Relaxed structures: F-43m InAs(100) on P63/mmc MoTe2(0001)

6 cells of InAs(100) on 10 of MoTe2(0001), with [010] along [1-100]; the film is strained by +0.9% and −2.9% in the plane and +1.3% along its normal. The learned potential PET-MAD placed the film on the substrate, for up to three pairs of terminations. DFT then relaxed up to 6 Å on each side of the interface, with the rest of the substrate held and the rest of the film rigid, and the same atoms of each slab alone.

The interface (48 As, 48 In, 40 Mo and 80 Te atoms), relaxed in r2SCAN+rVV10:
216
Lattice="0 6.1415 0 -17.7291 0 0 0 0 64" pbc="T T F"
Te -15.961 1.024 6.939
Te -12.415 1.024 6.939
Te -8.87 1.024 6.939
Te -5.324 1.024 6.939
Te -1.778 1.024 6.939
Te -14.188 4.094 6.939
Te -10.642 4.094 6.939
Te -7.097 4.094 6.939
Te -3.551 4.094 6.939
Te -0.005 4.094 6.939
Mo -14.19 2.048 8.728
Mo -10.644 2.048 8.728
Mo -7.099 2.048 8.728
Mo -3.553 2.048 8.728
Mo -0.007 2.048 8.728
Mo -15.963 5.119 8.728
Mo -12.417 5.119 8.728
Mo -8.871 5.119 8.728
Mo -5.326 5.119 8.728
Mo -1.78 5.119 8.728
Te -15.962 1.024 10.522
Te -12.416 1.024 10.522
Te -8.87 1.024 10.522
Te -5.325 1.024 10.522
Te -1.779 1.024 10.522
Te -14.189 4.094 10.522
Te -10.643 4.094 10.522
Te -7.098 4.094 10.522
Te -3.552 4.094 10.522
Te -0.006 4.094 10.522
Te -14.183 2.047 14
Te -10.637 2.047 14
Te -7.092 2.047 14
Te -3.546 2.047 14
Te 0 2.047 14
Te -15.956 5.118 14
Te -12.41 5.118 14
Te -8.865 5.118 14
Te -5.319 5.118 14
Te -1.773 5.118 14
Mo -15.956 1.024 15.795
Mo -12.41 1.024 15.795
Mo -8.865 1.024 15.795
Mo -5.319 1.024 15.795
Mo -1.773 1.024 15.795
Mo -14.183 4.094 15.795
Mo -10.637 4.094 15.795
Mo -7.092 4.094 15.795
Mo -3.546 4.094 15.795
Mo 0 4.094 15.795
Te -14.183 2.047 17.591
Te -10.637 2.047 17.591
Te -7.092 2.047 17.591
Te -3.546 2.047 17.591
Te 0 2.047 17.591
Te -15.956 5.118 17.591
Te -12.41 5.118 17.591
Te -8.865 5.118 17.591
Te -5.319 5.118 17.591
Te -1.773 5.118 17.591
Te -15.956 1.024 21.12
Te -12.41 1.024 21.12
Te -8.865 1.024 21.12
Te -5.319 1.024 21.12
Te -1.773 1.024 21.12
Te -14.183 4.094 21.12
Te -10.637 4.094 21.12
Te -7.092 4.094 21.12
Te -3.546 4.094 21.12
Te 0 4.094 21.12
Mo -14.183 2.047 22.915
Mo -10.637 2.047 22.915
Mo -7.092 2.047 22.915
Mo -3.546 2.047 22.915
Mo 0 2.047 22.915
Mo -15.956 5.118 22.915
Mo -12.41 5.118 22.915
Mo -8.865 5.118 22.915
Mo -5.319 5.118 22.915
Mo -1.773 5.118 22.915
Te -15.956 1.024 24.71
Te -12.41 1.024 24.71
Te -8.865 1.024 24.71
Te -5.319 1.024 24.71
Te -1.773 1.024 24.71
Te -14.183 4.094 24.71
Te -10.637 4.094 24.71
Te -7.092 4.094 24.71
Te -3.546 4.094 24.71
Te 0 4.094 24.71
Te -14.172 2.038 28.196
Te -7.078 2.04 28.182
Te -3.535 2.049 28.189
Te -17.707 2.052 28.171
Te -10.619 2.052 28.183
Te -15.941 5.109 28.18
Te -12.398 5.119 28.169
Te -8.845 5.12 28.179
Te -5.314 5.112 28.171
Te -1.749 5.124 28.169
Mo -15.963 1.004 29.976
Mo -12.383 1.007 29.972
Mo -8.846 1.02 29.974
Mo -5.318 0.999 29.974
Mo -1.735 1.026 29.96
Mo -17.716 4.093 29.975
Mo -14.161 4.103 29.975
Mo -10.626 4.114 29.965
Mo -7.077 4.085 29.977
Mo -3.529 4.124 29.962
Te -14.178 2.026 31.73
Te -3.526 2.059 31.708
Te -7.073 2.029 31.771
Te -17.714 2.052 31.776
Te -10.616 2.074 31.75
Te -15.939 5.099 31.781
Te -12.39 5.12 31.78
Te -8.849 5.119 31.774
Te -5.309 5.099 31.779
Te -1.754 5.139 31.766
In -9.069 2.042 34.939
In -3.167 2.029 34.884
In -14.953 2.058 34.886
As -10.79 0.245 35.233
As -16.703 0.286 35.217
As -7.335 3.829 35.234
As -1.414 3.793 35.224
As -4.907 0.264 35.255
As -13.225 3.836 35.256
In -14.978 5.122 36.838
In -3.148 5.107 36.834
In -12.022 2.034 36.87
In -0.196 2.039 36.87
In -6.106 2.052 36.875
In -9.063 5.11 36.853
As -13.508 0.504 38.408
As -7.596 0.511 38.407
As -1.686 0.502 38.402
As -16.438 3.579 38.403
As -10.53 3.569 38.406
As -4.615 3.58 38.407
In -14.972 2.041 39.942
In -9.062 2.041 39.942
In -3.152 2.041 39.942
In -12.017 5.112 39.942
In -6.107 5.112 39.942
In -0.197 5.112 39.942
As -16.449 0.505 41.484
As -10.539 0.505 41.484
As -4.63 0.505 41.484
As -13.494 3.576 41.484
As -7.585 3.576 41.484
As -1.675 3.576 41.484
In -12.017 2.041 43.026
In -6.107 2.041 43.026
In -0.197 2.041 43.026
In -14.972 5.112 43.026
In -9.062 5.112 43.026
In -3.152 5.112 43.026
As -13.494 0.505 44.568
As -7.585 0.505 44.568
As -1.675 0.505 44.568
As -16.449 3.576 44.568
As -10.539 3.576 44.568
As -4.63 3.576 44.568
In -14.972 2.041 46.109
In -9.062 2.041 46.109
In -3.152 2.041 46.109
In -12.017 5.112 46.109
In -6.107 5.112 46.109
In -0.197 5.112 46.109
As -16.449 0.505 47.651
As -10.539 0.505 47.651
As -4.63 0.505 47.651
As -13.494 3.576 47.651
As -7.585 3.576 47.651
As -1.675 3.576 47.651
In -12.017 2.041 49.193
In -6.107 2.041 49.193
In -0.197 2.041 49.193
In -14.972 5.112 49.193
In -9.062 5.112 49.193
In -3.152 5.112 49.193
As -13.494 0.505 50.735
As -7.585 0.505 50.735
As -1.675 0.505 50.735
As -16.449 3.576 50.735
As -10.539 3.576 50.735
As -4.63 3.576 50.735
In -14.972 2.041 52.277
In -9.062 2.041 52.277
In -3.152 2.041 52.277
In -12.017 5.112 52.277
In -6.107 5.112 52.277
In -0.197 5.112 52.277
As -16.459 0.506 53.807
As -10.549 0.506 53.807
As -4.639 0.506 53.807
As -13.481 3.574 53.808
As -7.571 3.574 53.808
As -1.661 3.574 53.808
In -14.973 5.111 55.349
In -9.063 5.111 55.349
In -3.153 5.111 55.349
In -12.016 2.036 55.383
In -6.106 2.036 55.383
In -0.196 2.036 55.383
As -13.763 0.751 56.985
As -7.853 0.751 56.985
As -1.944 0.751 56.985
As -16.181 3.333 56.984
As -10.271 3.333 56.984
As -4.362 3.333 56.984
In -12.027 5.104 57.118
In -6.117 5.104 57.118
In -0.207 5.104 57.118

The strained slab of F-43m InAs(100) alone (48 As and 48 In atoms), relaxed in r2SCAN+rVV10:
96
Lattice="0 6.1415 0 -17.7291 0 0 0 0 35.84" pbc="T T F"
In -14.971 2.035 6.819
In -9.062 2.035 6.819
In -3.152 2.035 6.82
As -16.707 0.265 7.032
As -10.798 0.265 7.031
As -4.888 0.265 7.032
As -13.235 3.805 7.031
As -7.326 3.805 7.031
As -1.416 3.805 7.032
In -14.972 5.105 8.648
In -9.062 5.106 8.648
In -3.153 5.105 8.649
In -12.017 2.034 8.684
In -6.108 2.034 8.684
In -0.198 2.034 8.684
As -13.504 0.495 10.221
As -7.594 0.495 10.221
As -1.685 0.495 10.221
As -16.437 3.57 10.221
As -10.527 3.57 10.221
As -4.618 3.57 10.221
In -14.971 2.032 11.755
In -9.061 2.032 11.755
In -3.151 2.032 11.755
In -12.016 5.103 11.755
In -6.106 5.103 11.755
In -0.196 5.103 11.755
As -16.448 0.497 13.297
As -10.538 0.497 13.297
As -4.629 0.497 13.297
As -13.493 3.567 13.297
As -7.583 3.567 13.297
As -1.674 3.567 13.297
In -12.016 2.032 14.838
In -6.106 2.032 14.838
In -0.196 2.032 14.838
In -14.971 5.103 14.838
In -9.061 5.103 14.838
In -3.151 5.103 14.838
As -13.493 0.497 16.38
As -7.583 0.497 16.38
As -1.674 0.497 16.38
As -16.448 3.567 16.38
As -10.538 3.567 16.38
As -4.629 3.567 16.38
In -14.971 2.032 17.922
In -9.061 2.032 17.922
In -3.151 2.032 17.922
In -12.016 5.103 17.922
In -6.106 5.103 17.922
In -0.196 5.103 17.922
As -16.448 0.497 19.464
As -10.538 0.497 19.464
As -4.629 0.497 19.464
As -13.493 3.567 19.464
As -7.583 3.567 19.464
As -1.674 3.567 19.464
In -12.016 2.032 21.006
In -6.106 2.032 21.006
In -0.196 2.032 21.006
In -14.971 5.103 21.006
In -9.061 5.103 21.006
In -3.151 5.103 21.006
As -13.493 0.497 22.548
As -7.583 0.497 22.548
As -1.674 0.497 22.548
As -16.448 3.567 22.548
As -10.538 3.567 22.548
As -4.629 3.567 22.548
In -14.971 2.032 24.09
In -9.061 2.032 24.09
In -3.151 2.032 24.09
In -12.016 5.103 24.09
In -6.106 5.103 24.09
In -0.196 5.103 24.09
As -16.457 0.497 25.62
As -10.548 0.497 25.62
As -4.638 0.497 25.62
As -13.479 3.565 25.621
As -7.57 3.565 25.621
As -1.66 3.565 25.621
In -12.015 2.027 27.196
In -6.105 2.027 27.196
In -0.195 2.027 27.196
In -14.972 5.102 27.161
In -9.062 5.102 27.161
In -3.152 5.102 27.161
As -13.762 0.742 28.798
As -7.852 0.742 28.798
As -1.942 0.742 28.798
As -16.18 3.324 28.796
As -10.27 3.324 28.796
As -4.361 3.324 28.796
In -12.026 5.095 28.931
In -6.116 5.095 28.931
In -0.206 5.095 28.931

The interface (48 As, 48 In, 40 Mo and 80 Te atoms), relaxed in r2SCAN+rVV10:
216
Lattice="0 6.1415 0 -17.7291 0 0 0 0 67.2" pbc="T T F"
Te -15.961 1.024 7.278
Te -12.415 1.024 7.278
Te -8.87 1.024 7.278
Te -5.324 1.024 7.278
Te -1.778 1.024 7.278
Te -14.188 4.094 7.278
Te -10.642 4.094 7.278
Te -7.097 4.094 7.278
Te -3.551 4.094 7.278
Te -0.005 4.094 7.278
Mo -14.19 2.048 9.067
Mo -10.644 2.048 9.067
Mo -7.099 2.048 9.067
Mo -3.553 2.048 9.067
Mo -0.007 2.048 9.067
Mo -15.963 5.119 9.067
Mo -12.417 5.119 9.067
Mo -8.871 5.119 9.067
Mo -5.326 5.119 9.067
Mo -1.78 5.119 9.067
Te -15.962 1.024 10.861
Te -12.416 1.024 10.861
Te -8.87 1.024 10.861
Te -5.325 1.024 10.861
Te -1.779 1.024 10.861
Te -14.189 4.094 10.861
Te -10.643 4.094 10.861
Te -7.098 4.094 10.861
Te -3.552 4.094 10.861
Te -0.006 4.094 10.861
Te -14.183 2.047 14.339
Te -10.637 2.047 14.339
Te -7.092 2.047 14.339
Te -3.546 2.047 14.339
Te 0 2.047 14.339
Te -15.956 5.118 14.339
Te -12.41 5.118 14.339
Te -8.865 5.118 14.339
Te -5.319 5.118 14.339
Te -1.773 5.118 14.339
Mo -15.956 1.024 16.134
Mo -12.41 1.024 16.134
Mo -8.865 1.024 16.134
Mo -5.319 1.024 16.134
Mo -1.773 1.024 16.134
Mo -14.183 4.094 16.134
Mo -10.637 4.094 16.134
Mo -7.092 4.094 16.134
Mo -3.546 4.094 16.134
Mo 0 4.094 16.134
Te -14.183 2.047 17.929
Te -10.637 2.047 17.929
Te -7.092 2.047 17.929
Te -3.546 2.047 17.929
Te 0 2.047 17.929
Te -15.956 5.118 17.929
Te -12.41 5.118 17.929
Te -8.865 5.118 17.929
Te -5.319 5.118 17.929
Te -1.773 5.118 17.929
Te -15.956 1.024 21.459
Te -12.41 1.024 21.459
Te -8.865 1.024 21.459
Te -5.319 1.024 21.459
Te -1.773 1.024 21.459
Te -14.183 4.094 21.459
Te -10.637 4.094 21.459
Te -7.092 4.094 21.459
Te -3.546 4.094 21.459
Te 0 4.094 21.459
Mo -14.183 2.047 23.254
Mo -10.637 2.047 23.254
Mo -7.092 2.047 23.254
Mo -3.546 2.047 23.254
Mo 0 2.047 23.254
Mo -15.956 5.118 23.254
Mo -12.41 5.118 23.254
Mo -8.865 5.118 23.254
Mo -5.319 5.118 23.254
Mo -1.773 5.118 23.254
Te -15.956 1.024 25.049
Te -12.41 1.024 25.049
Te -8.865 1.024 25.049
Te -5.319 1.024 25.049
Te -1.773 1.024 25.049
Te -14.183 4.094 25.049
Te -10.637 4.094 25.049
Te -7.092 4.094 25.049
Te -3.546 4.094 25.049
Te 0 4.094 25.049
Te -14.191 2.051 28.515
Te -10.616 2.054 28.512
Te -0.021 2.057 28.547
Te -15.969 5.123 28.544
Te -12.402 5.095 28.502
Te -7.067 2.062 28.56
Te -3.541 2.062 28.579
Te -8.849 5.125 28.55
Te -5.306 5.126 28.584
Te -1.781 5.123 28.577
Mo -15.967 1.045 30.322
Mo -12.396 1.001 30.27
Mo -8.859 1.046 30.329
Mo -14.171 4.103 30.319
Mo -10.64 4.093 30.326
Mo -5.306 1.036 30.37
Mo -1.771 1.031 30.366
Mo -7.092 4.101 30.364
Mo -3.539 4.099 30.387
Mo -0.001 4.091 30.355
Te -14.143 2.033 32.07
Te -10.667 2.033 32.098
Te -7.094 2.049 32.146
Te -15.941 5.146 32.109
Te -12.407 5.124 32.115
Te -8.884 5.149 32.122
Te -17.715 2.05 32.154
Te -3.534 2.05 32.18
Te -5.328 5.128 32.158
Te -1.751 5.124 32.165
As -15.314 3.332 34.8
As -8.845 3.027 34.901
As -4.098 4.566 35.666
In -6.811 4.636 35.826
In -7.904 1.061 36.47
In -14.59 1.647 36.559
In -16.91 4.103 36.607
In -3.305 2.221 36.739
In -10.541 3.885 36.674
As -3.891 5.936 37.755
As -12.624 2.813 37.923
As -6.749 2.907 38.016
As -1.018 2.859 37.985
As -15.732 5.972 38.048
As -9.747 5.98 38.013
In -5.403 1.327 39.54
In -14.132 4.383 39.5
In -8.283 4.373 39.541
In -2.396 4.496 39.515
In -11.239 1.302 39.567
In -17.221 1.367 39.572
As -15.686 2.87 41.084
As -9.777 2.87 41.084
As -3.867 2.87 41.084
As -12.732 5.941 41.084
As -6.822 5.941 41.084
As -0.912 5.941 41.084
In -14.209 1.335 42.626
In -8.299 1.335 42.626
In -2.39 1.335 42.626
In -17.164 4.405 42.626
In -11.254 4.405 42.626
In -5.345 4.405 42.626
As -12.732 2.87 44.168
As -6.822 2.87 44.168
As -0.912 2.87 44.168
As -15.686 5.941 44.168
As -9.777 5.941 44.168
As -3.867 5.941 44.168
In -17.164 1.335 45.71
In -11.254 1.335 45.71
In -5.345 1.335 45.71
In -14.209 4.405 45.71
In -8.299 4.405 45.71
In -2.39 4.405 45.71
As -15.686 2.87 47.252
As -9.777 2.87 47.252
As -3.867 2.87 47.252
As -12.732 5.941 47.252
As -6.822 5.941 47.252
As -0.912 5.941 47.252
In -14.209 1.335 48.793
In -8.299 1.335 48.793
In -2.39 1.335 48.793
In -17.164 4.405 48.793
In -11.254 4.405 48.793
In -5.345 4.405 48.793
As -12.732 2.87 50.335
As -6.822 2.87 50.335
As -0.912 2.87 50.335
As -15.686 5.941 50.335
As -9.777 5.941 50.335
As -3.867 5.941 50.335
In -17.164 1.335 51.877
In -11.254 1.335 51.877
In -5.345 1.335 51.877
In -14.209 4.405 51.877
In -8.299 4.405 51.877
In -2.39 4.405 51.877
As -15.686 2.87 53.419
As -9.777 2.87 53.419
As -3.867 2.87 53.419
As -12.732 5.941 53.419
As -6.822 5.941 53.419
As -0.912 5.941 53.419
In -14.22 1.356 54.953
In -8.31 1.356 54.953
In -2.4 1.356 54.953
In -17.155 4.38 54.951
In -11.245 4.38 54.951
In -5.336 4.38 54.951
As -12.737 2.874 56.539
As -6.828 2.874 56.539
As -0.918 2.874 56.539
As -15.687 5.938 56.497
As -9.777 5.938 56.497
As -3.867 5.938 56.497
In -17.516 0.976 57.98
In -11.606 0.976 57.98
In -5.697 0.976 57.98
In -13.87 4.759 57.994
In -7.96 4.759 57.994
In -2.05 4.759 57.994
As -12.737 5.948 59.92
As -6.827 5.948 59.92
As -0.917 5.948 59.92

The strained slab of F-43m InAs(100) alone (48 As and 48 In atoms), relaxed in r2SCAN+rVV10:
96
Lattice="0 6.1415 0 -17.7291 0 0 0 0 38.4" pbc="T T F"
As -15.661 2.948 6.54
As -8.851 3.059 6.8
As -4.11 4.583 7.705
In -6.85 4.646 7.871
In -7.949 1.102 8.409
In -14.548 1.727 8.446
In -16.78 4.128 8.463
In -10.5 3.89 8.601
In -3.221 2.289 8.815
As -3.864 5.979 9.748
As -12.615 2.856 9.861
As -0.917 2.961 9.949
As -15.654 5.992 9.945
As -6.819 2.907 10.01
As -9.77 5.996 9.964
In -11.245 1.327 11.516
In -17.19 1.359 11.496
In -5.407 1.357 11.497
In -14.126 4.41 11.459
In -8.305 4.421 11.511
In -2.375 4.512 11.487
As -15.673 2.887 13.039
As -9.763 2.887 13.039
As -3.853 2.887 13.039
As -12.718 5.958 13.039
As -6.808 5.958 13.039
As -0.898 5.958 13.039
In -14.195 1.352 14.58
In -8.286 1.352 14.58
In -2.376 1.352 14.58
In -17.15 4.422 14.58
In -11.24 4.422 14.58
In -5.331 4.422 14.58
As -12.718 2.887 16.122
As -6.808 2.887 16.122
As -0.898 2.887 16.122
As -15.673 5.958 16.122
As -9.763 5.958 16.122
As -3.853 5.958 16.122
In -17.15 1.352 17.664
In -11.24 1.352 17.664
In -5.331 1.352 17.664
In -14.195 4.422 17.664
In -8.286 4.422 17.664
In -2.376 4.422 17.664
As -15.673 2.887 19.206
As -9.763 2.887 19.206
As -3.853 2.887 19.206
As -12.718 5.958 19.206
As -6.808 5.958 19.206
As -0.898 5.958 19.206
In -14.195 1.352 20.748
In -8.286 1.352 20.748
In -2.376 1.352 20.748
In -17.15 4.422 20.748
In -11.24 4.422 20.748
In -5.331 4.422 20.748
As -12.718 2.887 22.29
As -6.808 2.887 22.29
As -0.898 2.887 22.29
As -15.673 5.958 22.29
As -9.763 5.958 22.29
As -3.853 5.958 22.29
In -17.15 1.352 23.831
In -11.24 1.352 23.831
In -5.331 1.352 23.831
In -14.195 4.422 23.831
In -8.286 4.422 23.831
In -2.376 4.422 23.831
As -15.673 2.887 25.373
As -9.763 2.887 25.373
As -3.853 2.887 25.373
As -12.718 5.958 25.373
As -6.808 5.958 25.373
As -0.898 5.958 25.373
In -14.206 1.373 26.907
In -8.296 1.373 26.907
In -2.386 1.373 26.907
In -17.141 4.397 26.905
In -11.232 4.397 26.905
In -5.322 4.397 26.905
As -12.724 2.891 28.493
As -6.814 2.891 28.493
As -0.904 2.891 28.493
As -15.673 5.955 28.452
As -9.763 5.955 28.452
As -3.854 5.955 28.452
In -17.502 0.994 29.935
In -11.593 0.994 29.935
In -5.683 0.994 29.935
In -13.856 4.776 29.949
In -7.946 4.776 29.949
In -2.037 4.776 29.949
As -12.723 5.965 31.875
As -6.813 5.965 31.875
As -0.903 5.965 31.875
